Relaxed structures from a DFT study of Ge on Ga's site next to a vacancy of Ga in Ga2O3 (C2/m); on the Ga site with 4 O at a mean 1.84 Å and the Ga site with 4 O at a mean 1.84 Å

They can include metastable forms, forms that only their symmetry keeps from distorting, and reference structures, such as a clean host or a free molecule. Many lattices were held, and may come from another functional. Learned potentials proposed many of the starting structures, and made any amorphous part.

A supercell with the defect (66 Ga, 1 Ge and 102 O atoms, charge -1, net moment 1 μB), relaxed in HSE06:
169
Lattice="-3.3507 -4.5598 -11.2842 -1.3888 -12.1593 5.641 -10.8679 6.0797 -5.6454" pbc="T T T"
Ga -13.505 1.531 -15.26
O -13.091 -4.554 -13.515
O -13.066 -1.523 -13.497
O -13.072 1.514 -13.485
Ga -10.176 -2.984 -12.954
Ga -10.167 0.101 -12.944
O -9.206 -1.453 -12.657
O -9.204 -4.51 -12.618
Ga -13.43 -6.086 -12.376
Ga -13.421 -3.041 -12.349
Ga -13.395 -0.004 -12.327
O -11.557 -6.077 -11.724
O -11.525 -3.041 -11.669
O -5.406 -4.568 -11.632
O -11.503 0.003 -11.648
O -7.347 -6.076 -11.033
O -13.592 -4.571 -10.95
O -13.597 -7.587 -10.947
O -7.462 -3.065 -10.908
O -13.567 -1.525 -10.931
Ga -11.718 -7.602 -10.307
Ga -11.71 -4.55 -10.31
Ga -11.677 -10.599 -10.221
Ga -5.521 -6.079 -10.186
Ga -5.574 -3.042 -10.226
Ga -11.666 -1.546 -10.222
Ga -11.661 1.518 -10.248
O -9.759 -10.524 -9.906
O -3.622 -6.074 -9.908
O -9.753 -1.631 -9.903
O -9.752 1.465 -9.918
O -9.85 -7.463 -9.788
O -9.846 -4.696 -9.789
Ga -8.789 -8.944 -9.591
Ga -8.79 -3.214 -9.586
Ga -8.797 -0.086 -9.628
O -12.019 -12.117 -9.079
O -12.083 -9.086 -9.097
O -5.869 -7.602 -9.079
O -11.888 -6.075 -9.119
O -5.881 -4.566 -9.065
O -12.077 -3.064 -9.101
O -5.878 -1.516 -9.074
O -11.994 -0.024 -9.083
O -11.996 3.029 -9.093
Ge -10.174 -6.077 -8.46
O -8.346 -12.117 -7.853
O -8.338 -0.033 -7.853
O -8.245 -9.094 -7.842
O -8.445 -6.078 -7.827
O -8.244 -3.061 -7.839
Ga -5.46 -10.65 -7.317
Ga -11.573 -8.927 -7.336
Ga -5.434 -7.608 -7.3
Ga -5.428 -4.564 -7.293
Ga -11.567 -3.217 -7.339
Ga -5.413 -1.517 -7.294
Ga -11.547 -0.082 -7.304
Ga -11.554 3.001 -7.32
O -10.472 -7.474 -7.166
O -10.468 -4.675 -7.169
O -4.475 -12.173 -7.037
O -10.591 -10.516 -7.036
O -4.461 -9.134 -7.022
O -4.444 -6.089 -7.013
O -4.449 -3.05 -7.007
O -10.585 -1.629 -7.035
O -10.577 1.47 -7.016
O -10.576 4.526 -6.994
Ga -8.688 -13.636 -6.684
Ga -8.682 -10.596 -6.71
Ga -2.53 -3.035 -6.678
Ga -8.668 -1.554 -6.711
Ga -8.66 1.496 -6.698
Ga -8.626 -7.606 -6.63
Ga -8.621 -4.55 -6.632
O -6.796 -13.685 -6.017
O -6.784 -10.642 -6.002
O -12.89 -9.107 -6.027
O -6.755 -7.593 -5.99
O -6.751 -4.572 -5.983
O -6.763 -1.518 -5.997
O -6.768 1.513 -6.012
O -13.008 -6.09 -5.88
O -8.842 -12.164 -5.281
O -8.822 -9.12 -5.266
O -2.69 -4.579 -5.274
O -8.816 -3.043 -5.265
O -2.745 -1.598 -5.27
O -8.827 -0.009 -5.285
O -8.821 3.038 -5.279
O -8.789 -6.083 -5.22
Ga -6.947 -12.16 -4.601
Ga -6.931 -9.13 -4.579
Ga -13.081 -7.558 -4.637
Ga -6.929 -6.079 -4.559
Ga -6.929 -3.023 -4.573
Ga -6.935 0.01 -4.597
Ga -6.943 3.071 -4.595
O -5.042 -15.208 -4.278
O -5.035 -12.161 -4.29
O -5.024 -9.118 -4.282
O -11.152 -7.639 -4.3
O -5.018 -6.083 -4.263
O -11.16 -4.568 -4.311
O -11.156 -1.521 -4.293
O -11.159 1.527 -4.288
O -5.03 -3.04 -4.238
O -5.027 0.033 -4.245
Ga -4.058 -13.686 -3.991
Ga -4.047 -10.643 -3.99
Ga -10.183 -9.158 -3.981
Ga -4.029 -7.605 -3.978
Ga -10.205 -6.101 -4.027
Ga -4.033 -4.559 -3.991
Ga -10.193 -3.054 -4.001
Ga -4.049 -1.502 -3.982
Ga -10.18 0.002 -4.004
Ga -10.163 3.038 -3.988
O -7.271 -10.649 -3.427
O -7.265 -7.611 -3.424
O -7.265 -4.547 -3.421
O -7.248 -1.502 -3.419
O -7.274 1.546 -3.444
O -3.602 -13.701 -2.227
O -3.6 -10.633 -2.226
O -9.722 -9.14 -2.207
O -3.599 -7.604 -2.202
O -9.749 -6.093 -2.231
O -3.587 -4.58 -2.212
O -9.745 -3.057 -2.23
O -3.623 -1.505 -2.188
O -3.619 1.576 -2.212
Ga -6.792 -10.66 -1.653
Ga -6.822 -7.606 -1.651
Ga -6.82 -4.557 -1.653
Ga -6.796 -1.497 -1.632
O -5.796 -12.169 -1.362
O -5.84 -9.121 -1.373
O -5.841 -6.081 -1.366
O -11.984 -4.573 -1.361
O -5.844 -3.04 -1.327
Ga -3.82 -12.168 -1.077
Ga -10.054 -7.604 -1.06
Ga -10.077 -4.576 -1.076
Ga -3.93 -3.083 -1.074
Ga -3.941 0.072 -1.079
Ga -3.921 -9.136 -1.044
Ga -3.929 -6.095 -1.037
O -2.026 -9.136 -0.389
O -8.169 -7.584 -0.366
O -2.035 -6.086 -0.373
O -8.181 -4.551 -0.384
O -2.036 -3.044 -0.375
O -4.136 -10.563 0.36
O -4.095 -7.574 0.364
O -10.22 -6.073 0.353
O -4.105 -4.525 0.371
Ga -2.22 -10.709 1.007
Ga -2.198 -7.629 1.028
Ga -2.21 -4.566 1.039
O -6.432 -9.046 1.376
Ga -5.447 -10.578 1.644
Ga -5.444 -7.508 1.652
O -2.531 -9.145 2.181
O -2.531 -6.092 2.188
O -2.59 -12.178 2.275
Ga -2.086 -12.19 4.009
Ga -2.108 -9.142 3.957
